Relaxed surfaces of PtSb (P63/mmc)

Miller indices refer to the conventional cell with roughly a = 4.2 Å, c = 5.6 Å. A slab's termination, or an adsorbate's site, needn't be the most stable one. Unless it was free, the lattice is the bulk crystal's, which may come from another functional.

A (10-10) slab (4 Pt and 4 Sb atoms), relaxed in RPBE:
8
Lattice="4.2542 0 0 0 5.588 0 0 0 20.4204" pbc="T T F"
Sb 0 4.191 7.289
Pt 2.127 2.807 8.496
Pt 2.127 5.575 8.496
Sb 0 1.397 9.471
Sb 2.127 4.191 10.95
Pt 0 0.013 11.924
Pt 0 2.781 11.924
Sb 2.127 1.397 13.131

A (10-10) slab with CO added as an adsorbate (1 C, 1 O, 8 Pt and 8 Sb atoms), relaxed in RPBE with the first 8 atoms held:
18
Lattice="4.2542 5.588 0 -4.2542 5.588 0 0 0 20.4204" pbc="T T F"
Sb 0 4.191 6.039
Sb 0 9.779 6.039
Pt -2.127 2.807 7.246
Pt 2.127 2.807 7.246
Pt -2.127 5.575 7.246
Pt 2.127 5.575 7.246
Sb 0 1.397 8.221
Sb 0 6.985 8.221
Sb -2.187 4.191 9.69
Sb 2.19 4.191 9.688
Pt 0 0.085 10.686
Pt 0 8.298 10.686
Pt 0.002 2.814 10.96
Pt 0.002 5.569 10.959
Sb -2.126 6.983 12.06
Sb 2.128 6.988 12.06
C 0.008 4.193 12.452
O 0.014 4.193 13.633

A (10-10) slab with CO added as an adsorbate (1 C, 1 O, 8 Pt and 8 Sb atoms), relaxed in RPBE with the first 8 atoms held:
18
Lattice="4.2542 5.588 0 -4.2542 5.588 0 0 0 20.4204" pbc="T T F"
Sb 0 4.191 6.039
Sb 0 9.779 6.039
Pt -2.127 2.807 7.246
Pt 2.127 2.807 7.246
Pt -2.127 5.575 7.246
Pt 2.127 5.575 7.246
Sb 0 1.397 8.221
Sb 0 6.985 8.221
Sb -2.105 4.256 9.7
Sb 2.104 4.256 9.7
Pt 0 2.729 10.63
Pt 0 8.409 10.552
Pt 0 5.648 10.699
Pt 0 11.165 11.236
Sb -2.033 7.147 11.958
Sb 2.032 7.147 11.958
C -0.001 10.408 12.963
O -0.001 10.045 14.063
